Relaxed structures: amorphous Hf90Al10 oxynitride with 45% N

A learned potential made each cell by melting and quenching, and DFT then relaxed it at 0 K.

A cell of the glass, with its volume free (Al4Hf35N28O34), relaxed in r2SCAN+rVV10:
101
Lattice="10.9785 0 0 0 10.9785 0 0 0 10.9785" pbc="T T T"
Al 2.913 7.815 0.24
O 7.52 7.188 0.267
N 5.681 8.964 0.376
Hf 8.061 5.252 0.527
N 1.663 6.436 0.683
N 4.266 6.514 0.712
O 7.898 2.086 0.868
N 0.224 1.518 0.951
O 9.817 6.327 1.044
Hf 1.561 0.006 1.079
N 3.448 0.941 1.199
Hf 7.512 8.839 1.446
O 2.948 9.17 1.438
Hf 9.829 2.829 1.487
O 3.037 3.859 1.513
Hf 4.847 10.414 1.706
Al 4.799 6.764 2.435
O 0.382 9.854 2.372
O 6.886 10.618 2.397
Hf 1.435 5.099 2.492
N 7.858 5.058 2.478
Hf 7.214 1.607 2.674
N 10.66 4.17 2.827
Hf 3.313 2.299 2.873
O 5.938 8.085 2.867
N 5.281 2.063 3.14
Hf 9.697 6.193 3.105
O 8.751 8.171 3.083
Hf 1.705 8.375 3.084
N 9.244 1.692 3.218
O 1.95 0.754 3.293
O 5.162 5.395 3.494
N 0.672 6.697 3.47
O 3.513 7.282 3.592
Hf 10.87 0.496 3.736
O 4.277 10.13 3.704
O 2.527 4.165 3.995
Hf 7.027 5.172 4.332
O 7.347 3.121 4.419
Hf 9.52 3.212 4.688
Hf 5.145 8.656 4.777
N 1.718 9.29 4.821
N 9.084 5.272 4.994
Hf 8.595 8.988 4.951
N 0.303 2.1 5.11
Hf 3.706 5.643 5.117
N 3.455 1.984 5.207
Hf 5.416 2.68 5.223
O 6.905 7.159 5.31
N 9.931 10.534 5.296
Hf 2.933 10.918 5.287
O 6.828 9.761 5.501
Hf 1.912 3.094 5.852
N 5.371 4.624 6.09
N 4.27 7.337 6.222
N 9.667 7.96 6.252
Hf 0.365 9.212 6.325
O 4.527 10.114 6.322
O 6.196 1.5 6.462
N 2.281 5.176 6.55
O 9.226 2.696 6.654
Al 6.151 10.813 6.761
N 1.603 0.034 6.931
Hf 9.26 6.096 6.886
Hf 10.656 1.166 7.088
Hf 6.094 6.67 7.111
N 1.089 2.761 7.831
N 7.541 5.314 7.834
O 1.529 8.344 7.768
Al 1.178 4.637 7.944
Hf 3.011 7.022 7.902
O 10.454 10.18 8.073
N 10.433 5.12 8.192
O 6.885 10.71 8.392
Hf 8.945 3.5 8.557
Hf 5.858 4.118 8.601
O 6.267 8.093 8.566
O 4.71 5.985 8.678
Hf 2.168 10.113 8.749
O 3.976 0.131 8.801
N 7.104 2.677 9.04
N 9.709 1.559 9.104
O 1.987 5.731 9.13
N 3.548 8.44 9.512
Hf 5.383 9.796 9.48
O 4.118 3.446 9.649
O 10.098 7.486 9.576
Hf 10.073 9.368 9.815
Hf 0.516 2.286 9.925
O 1.973 0.881 9.989
Hf 7.646 1.011 10.002
Hf 4.041 1.523 10.295
Hf 5.71 7.018 10.312
O 6.33 5.017 10.424
Hf 10.957 5.821 10.387
O 0.956 9.635 10.479
O 1.213 4.014 10.646
N 9.554 4.044 10.635
N 5.731 0.531 10.796
Hf 3.1 4.929 10.82
O 8.53 9.988 10.976

A cell of the glass, with its volume free (Al4Hf35N28O34), relaxed in r2SCAN+rVV10:
101
Lattice="10.8439 0 0 0 10.8439 0 0 0 10.8439" pbc="T T T"
Hf 10.066 8.394 0.235
N 6.178 1.717 0.307
O 0.029 4.412 0.31
Hf 5.456 9.633 0.257
Hf 0.521 2.436 0.5
Hf 8.479 0.245 0.568
O 3.344 2.885 0.613
O 3.693 8.606 0.572
Al 4.377 1.456 0.687
N 6.174 7.709 0.722
N 5.47 4.878 0.846
O 8.709 6.832 1.055
Hf 2.176 10.07 1.128
Hf 6.835 3.356 1.268
O 0.951 8.395 1.299
Hf 4.42 6.768 1.549
N 1.181 0.953 1.642
Hf 9.5 5.021 1.722
N 9.173 9.499 1.733
N 2.545 5.526 1.786
O 6.746 10.117 1.804
N 4.2 10.834 1.76
O 8.144 1.545 2.109
Hf 7.631 8.241 2.179
Hf 3.825 3.976 2.337
O 10.68 3.433 2.622
O 10.655 6.234 2.835
N 5.589 2.749 2.946
N 8.079 4.145 2.871
Hf 6.307 0.762 3.187
O 4.376 8.023 3.199
Hf 0.82 8.086 3.323
Al 3.965 9.735 3.295
N 2.127 9.799 3.28
Hf 1.689 1.083 3.637
N 4.887 5.459 3.559
N 2.532 3.199 3.747
Hf 9.193 2.232 3.798
Hf 1.126 4.851 3.76
O 7.491 7.56 3.97
Hf 6.484 4.321 4.164
O 5.125 10.411 4.431
N 1.873 6.799 4.546
N 7.745 0.807 4.606
N 10.803 1.154 4.646
Hf 3.978 6.82 4.919
O 10.708 8.814 4.879
O 3.187 1.066 5.149
Hf 3.646 3.075 5.513
N 0.371 4.338 5.536
N 8.885 2.974 5.728
Al 7.287 7.283 5.654
N 5.787 3.213 5.844
O 7.494 5.46 5.815
O 3.292 8.699 5.983
O 5.594 7.028 6.181
Hf 9.607 10.061 6.161
Hf 0.153 2.386 6.349
N 3.656 5.105 6.295
Hf 1.267 7.918 6.34
Hf 7.298 1.736 6.362
Hf 3.997 10.545 6.353
Hf 9.371 4.827 6.637
N 8.218 8.415 6.738
N 2.13 2.874 6.931
N 0.038 6.344 6.923
Hf 5.608 5.041 7.084
O 10.514 0.738 7.334
Hf 1.777 5.005 7.307
O 8.204 0.097 7.38
N 5.692 0.295 7.363
N 0.012 9.064 7.508
O 2.56 0.196 7.731
O 2.425 7.064 7.874
O 10.147 3.556 8.097
Hf 7.014 9.51 8.099
Hf 9.694 7.393 8.223
O 8.498 5.671 8.383
O 7.56 2.59 8.474
N 4.707 3.137 8.539
Hf 2.822 2.223 8.732
Hf 0.692 10.594 8.732
N 5.698 5.813 8.949
O 5.124 8.922 9.041
Hf 5.895 1.546 9.097
N 2.235 4.348 9.296
Hf 3.31 8.154 9.299
Al 8.917 3.294 9.394
O 8.187 8.078 9.566
O 1.164 1.551 9.697
O 4.068 0.743 9.917
Hf 4.352 4.626 9.936
N 0.113 6.982 9.858
O 1.939 9.49 9.907
O 7.093 10.48 9.935
Hf 7.234 6.293 10.179
O 10.045 10.221 10.155
O 3.455 6.478 10.386
O 9.481 2.044 10.651
Hf 1.479 5.719 10.693
O 8.197 4.394 10.754

A cell of the glass, with its volume free (Al4Hf35N28O34), relaxed in r2SCAN+rVV10:
101
Lattice="10.8225 0 0 0 10.8225 0 0 0 10.8225" pbc="T T T"
Hf 10.668 9.376 0.01
N 9.217 7.84 0.337
Hf 7.59 10.733 0.302
N 1.413 0.016 0.508
Hf 0.079 1.612 0.47
O 6.16 4.005 0.654
Hf 5.085 2.02 0.758
O 1.09 7.685 0.811
Hf 10.434 6.263 0.956
N 4.137 0.269 1.142
Hf 2.528 4.309 1.199
N 9.518 10.691 1.302
O 9.27 3.098 1.505
N 6.559 9.299 1.54
Hf 5.057 7.716 1.61
N 6.647 1.322 1.939
O 3.548 2.769 1.927
Al 6.09 5.172 2.017
Hf 8.302 8.24 2.142
N 4.307 5.661 2.182
N 0.869 4.926 2.326
Hf 2.521 0.902 2.393
N 0.708 1.899 2.368
N 6.804 6.799 2.639
N 9.597 6.66 2.936
Hf 5.574 10.572 2.924
O 7.264 4.248 3.032
Al 7.363 2.496 3.123
O 4.161 8.927 3.06
Hf 10.439 3.346 3.17
Hf 10.156 0.235 3.265
O 9.348 9.223 3.622
O 2.385 6.932 3.684
O 8.893 1.922 3.778
N 1.334 10.551 3.769
O 4.016 0.882 3.904
Al 3.784 5.76 3.939
Hf 8.045 5.885 4.072
Hf 0.535 6.246 4.06
Hf 2.444 8.899 4.241
O 6.838 10.209 4.379
O 6.429 2.32 4.623
O 9.89 4.717 4.748
O 0.578 2.478 4.904
N 3.66 4.199 4.912
O 0.515 8.093 5.151
O 9.724 0.216 5.316
O 4.514 6.68 5.329
Hf 4.491 2.42 5.365
O 7.912 7.58 5.367
Hf 7.51 0.813 5.598
O 1.442 5.489 5.711
Hf 9.426 8.955 5.673
O 7.05 5.212 5.836
Hf 1.143 0.654 5.89
N 2.551 9.592 6.114
Hf 0.403 3.897 6.342
O 2.933 1.438 6.438
Hf 6.108 7.129 6.419
N 5.678 0.837 6.606
Hf 3.421 5.164 6.778
O 8.194 10.017 6.958
Hf 4.236 10.358 7.086
Hf 7.884 4.03 7.187
O 0.172 10.199 7.158
N 8.03 2.031 7.255
Hf 1.261 8.422 7.269
N 4.565 3.336 7.394
O 10.113 7.76 7.425
N 5.233 8.652 7.372
N 0.571 2.042 7.608
N 9.694 4.759 7.667
N 1.912 4.221 7.869
O 2.55 6.987 7.894
O 5.185 6.017 7.998
Hf 9.668 0.954 8.089
Hf 5.829 1.919 8.337
Hf 2.78 2.421 8.376
O 7.615 7.486 8.397
Al 8.033 9.304 8.556
Hf 9.429 6.491 8.845
N 3.918 0.548 8.854
O 6.943 3.996 8.935
Hf 0.283 3.928 9.251
Hf 5.626 8.105 9.318
O 1.463 8.968 9.284
N 9.36 10.226 9.471
N 6.627 9.791 9.59
N 9.625 2.336 9.725
Hf 5.188 4.901 9.705
N 0.436 5.989 9.767
O 4.396 2.945 9.864
Hf 2.241 7.093 9.94
O 6.796 1.668 10.201
O 3.294 5.387 10.418
Hf 3.146 10.237 10.406
O 9.013 5.125 10.51
N 1.557 3.019 10.562
N 3.939 8.314 10.621
Hf 8.137 3.348 10.712
O 5.907 6.516 10.703

A cell of the glass, with its volume free (Al4Hf35N28O34), relaxed in r2SCAN+rVV10:
101
Lattice="10.881 0 0 0 10.881 0 0 0 10.881" pbc="T T T"
O 3.749 0.924 0.327
N 10.013 8.675 0.301
O 3.809 3.388 0.643
Hf 10.179 1.176 0.674
Hf 2.162 2.176 0.791
Hf 7.428 2.395 0.946
Hf 2.859 5.118 1.272
Hf 5.074 10.586 1.296
O 4.144 6.958 1.37
N 8.072 6.977 1.378
Hf 8.247 9.254 1.37
O 9.439 3.159 1.463
Al 1.618 10.136 1.595
Hf 6.278 6.302 1.73
Hf 10.633 7.225 1.656
O 6.649 4.264 1.814
N 8.673 0.455 1.895
O 0.964 0.877 1.974
O 6.098 1.496 2.234
O 1.62 6.395 2.217
N 6.266 9.222 2.235
N 1.477 3.57 2.326
N 3.348 9.958 2.434
N 0.941 8.759 2.551
Hf 2.878 7.873 2.856
Hf 5.283 3.268 2.986
O 9.249 8.459 3.03
O 9.904 5.742 3.067
Hf 10.372 3.827 3.247
N 3.894 4.804 3.167
O 3.703 1.962 3.42
N 6.398 6.791 3.812
Hf 8.325 0.687 4.031
Hf 2.474 3.456 4.13
Hf 8.458 6.767 4.052
Hf 5.731 8.826 4.128
Hf 2.999 0.185 4.227
N 8.981 2.657 4.201
Hf 10.724 9.053 4.372
N 3.838 7.62 4.647
N 5.97 3.94 4.698
O 0.685 4.162 4.949
Hf 4.857 5.673 4.933
N 7.213 9.9 5.048
N 1.658 9.691 5.13
N 9.901 10.746 5.059
O 1.893 1.616 5.254
O 6.894 1.519 5.447
N 4.376 10.206 5.43
O 8.592 5.303 5.514
Hf 7.687 3.421 5.602
N 9.41 7.853 5.6
O 3.128 4.822 5.821
Hf 0.736 0.301 6.442
Al 1.42 4.896 6.38
Hf 3.098 8.761 6.396
Hf 5.914 0.139 6.513
Hf 8.47 9.391 6.639
O 0.762 6.45 6.811
O 5.645 5.669 6.891
Hf 9.579 6.297 7.1
N 6.497 8.903 7.496
O 10.067 10.352 7.607
O 0.14 1.931 7.685
O 7.954 3.16 7.655
N 3.813 7.393 7.845
N 1.927 10.077 7.781
O 7.638 0.249 7.852
Al 5.901 7.188 7.876
N 1.85 4.375 8.058
Hf 3.763 5.186 8.108
O 7.769 6.456 8.147
N 4.892 0.513 8.36
Hf 9.145 1.427 8.403
O 4.932 3.599 8.372
O 10.178 4.839 8.498
N 10.064 7.699 8.592
Al 1.31 2.799 8.755
Hf 6.751 4.64 8.86
Hf 0.996 6.243 9.133
O 2.721 1.854 9.259
Hf 6.283 10.018 9.299
Hf 0.1 9.351 9.397
Hf 3.075 10.634 9.354
N 5.542 6.254 9.571
Hf 4.811 2.119 9.761
O 1.786 8.091 9.759
O 9.825 0.165 9.897
Hf 3.865 7.441 10.039
N 2.795 5.637 10.111
Hf 8.7 7.106 10.12
O 8.768 2.277 10.201
O 6.381 3.231 10.327
O 8.123 5.061 10.297
O 7.537 8.833 10.338
Hf 9.923 4.184 10.44
N 4.58 9.421 10.377
N 0.58 2.709 10.485
O 6.403 0.713 10.715
O 1.474 10.52 10.74
N 10.707 5.982 10.87

A cell of the glass, with its volume free (Al3Hf35N27O34), relaxed in r2SCAN+rVV10:
99
Lattice="10.8192 0 0 0 10.8192 0 0 0 10.8192" pbc="T T T"
O 0.301 1.705 0.117
Hf 6.615 1.406 0.195
Al 9.824 2.808 0.604
O 2.291 3.699 0.599
N 7.238 5.385 0.568
O 4.262 5.698 0.717
O 7.949 8.004 0.824
O 7.721 10.663 0.809
O 10.051 9.846 0.935
O 10.58 6.878 0.953
Hf 5.959 7.056 1.063
Hf 2.055 1.623 1.259
Hf 0.91 8.843 1.302
Hf 4.571 3.787 1.403
N 4.852 10.538 1.521
Hf 1.939 5.69 1.567
N 6.28 2.509 1.86
Hf 7.526 4.246 2.17
N 1.876 10.475 2.229
O 9.339 3.202 2.25
O 3.675 2.2 2.392
N 2.331 7.648 2.356
Hf 8.623 9.569 2.494
Al 9.984 6.719 2.605
O 5.711 4.974 2.781
O 5.059 7.665 2.793
Hf 3.776 9.282 2.763
O 1.046 2.211 3.015
O 3.205 4.729 2.965
Hf 5.468 1.093 3.129
N 8.65 5.644 3.206
N 0.616 5.68 3.219
N 10.445 8.444 3.207
O 9.612 0.308 3.425
O 7.152 10.704 3.518
O 7.689 8.219 3.83
Hf 0.78 0.312 3.856
Hf 10.214 4.258 4.146
Hf 1.329 7.491 4.125
Hf 2.713 3.079 4.263
Hf 4.616 5.791 4.349
N 4.644 10.223 4.334
O 6.89 2.312 4.453
O 4.443 1.941 4.698
Hf 8.393 1.084 4.883
Hf 7.845 6.366 4.947
Hf 6.385 9.282 4.976
N 2.175 9.31 5.087
O 9.815 2.461 5.176
N 1.893 1.324 5.306
O 6.404 5.034 5.332
N 2.856 6.636 5.303
N 1.211 3.964 5.511
O 5.42 7.479 5.483
N 3.966 4.239 5.569
N 9.391 5.296 5.703
Hf 3.613 0.438 5.931
Hf 5.747 3.118 5.942
N 7.641 10.459 6.123
O 10.445 10.764 6.063
Hf 3.653 8.232 6.299
O 8.346 7.733 6.494
Al 1.037 9.755 6.452
Hf 0.537 2.368 6.553
Hf 2.459 5.148 6.713
O 4.995 9.773 6.852
O 0.204 8.313 7.025
N 4.619 1.703 7.21
N 7.223 2.322 7.303
Hf 9.108 9.469 7.259
Hf 9.597 6.28 7.444
O 2.172 10.39 7.623
Hf 6.315 0.423 7.699
N 0.715 5.674 7.993
O 3 7.416 8.009
O 10.203 3.101 8.107
N 1.735 2.33 8.359
Hf 8.367 3.35 8.61
N 3.355 4.5 8.612
N 8.333 5.344 8.689
O 7.668 9.915 8.664
O 10.175 10.428 8.879
Hf 3.819 2.335 8.986
Hf 0.996 7.619 8.976
N 9.674 7.751 9.25
Hf 1.169 0.525 9.279
Hf 1.176 4.213 9.4
N 5.488 0.482 9.561
Hf 3.774 6.285 9.654
O 1.643 9.198 10.208
N 2.884 0.84 10.343
N 1.88 6.298 10.34
Hf 8.784 9.41 10.252
O 5.108 3.02 10.423
N 4.952 7.989 10.377
O 8.322 2.421 10.456
Hf 8.959 6.116 10.526
Hf 4.275 10.019 10.477
O 10.266 4.384 10.669

A cell of the glass, with its volume free (Al4Hf35N28O34), relaxed in r2SCAN+rVV10:
101
Lattice="10.8211 0 0 0 10.8211 0 0 0 10.8211" pbc="T T T"
Hf 4.564 2.479 0.162
N 7.701 1.298 0.387
N 10.688 2.297 0.421
Hf 6.807 5.056 0.481
O 7.457 9.451 0.91
O 8.475 3.904 0.952
O 9.596 7.629 1.079
Hf 5.282 10.117 1.254
N 1.118 4.797 1.445
Hf 4.13 7.268 1.407
O 5.757 3.613 1.617
N 3.16 2.475 1.686
Hf 9.059 10.636 1.752
Hf 0.213 6.627 2.008
O 3.383 10.424 2.038
Hf 7.57 7.812 2.109
Hf 7.16 2.248 2.233
Hf 10.278 3.318 2.209
O 2.236 7.544 2.215
O 4.1 5.508 2.442
O 6.835 5.919 2.37
N 5.534 8.377 2.524
N 0.085 10.048 2.585
Al 1.755 10.625 2.634
N 5.896 0.694 2.71
Hf 2.605 4.162 2.772
N 9.065 1.635 2.885
O 9.89 5.169 2.912
Hf 3.991 1.446 3.307
N 8.244 9.283 3.426
Hf 5.697 4.695 3.627
O 0.872 3.206 3.687
N 7.315 3.457 3.977
N 0.114 7.254 3.954
N 2.209 0.656 4.209
N 4.116 3.3 4.213
Hf 2.19 7.487 4.278
Hf 10.132 9.18 4.28
Hf 6.116 9.58 4.379
N 2.133 5.489 4.526
Hf 0.051 5.164 4.808
Hf 8.503 1.659 4.924
O 4.732 0.317 5.062
O 8.706 5.855 5.113
N 3.905 8.504 5.097
O 10.038 0.359 5.219
Hf 0.765 1.774 5.325
O 5.188 5.614 5.343
O 1.257 9.011 5.485
N 9.785 3.195 5.622
Al 8.101 4.243 5.599
O 7.204 0.191 5.681
Hf 2.958 10.278 5.795
Hf 3.375 4.353 5.904
N 6.715 8.366 5.869
O 7.132 2.771 6.292
O 9.535 8.729 6.318
Hf 5.047 7.384 6.425
N 1.68 3.258 6.5
Hf 5.494 1.517 6.575
N 0.137 5.877 6.826
N 1.4 0.484 6.911
Hf 9.016 6.675 6.923
N 4.439 3.144 7.285
Hf 7.83 9.595 7.274
O 3.158 5.885 7.357
Hf 0.427 9.497 7.357
O 3.95 0.391 7.518
N 8.383 4.788 7.489
Hf 10.384 3.851 7.704
Hf 2.623 2.04 7.956
O 4.93 8.789 8.031
O 5.626 6.25 8.138
O 2.188 8.612 8.064
O 6.652 1.159 8.185
O 9.653 10.462 8.229
Hf 7.309 3.269 8.291
N 7.965 7.771 8.335
Hf 1.391 6.574 8.406
O 0.832 2.563 8.822
N 9.095 2.525 8.886
O 10.676 7.936 8.914
Hf 4.257 4.952 9.013
Hf 3.598 9.871 9.224
O 0.212 5.034 9.307
O 7.225 9.735 9.325
Hf 6.04 7.724 9.426
O 1.841 0.149 9.565
Hf 10.765 0.864 9.596
N 3.203 3.205 9.698
Al 6.732 0.53 9.836
N 6.011 3.801 9.818
O 2.561 5.797 9.893
Hf 9.002 8.489 10.032
N 4.914 0.528 10.346
Hf 1.382 3.851 10.474
Al 8.905 2.575 10.677
O 5.068 6.12 10.712
N 4.41 8.662 10.689
O 7.485 6.991 10.812
O 9.916 10.217 10.767
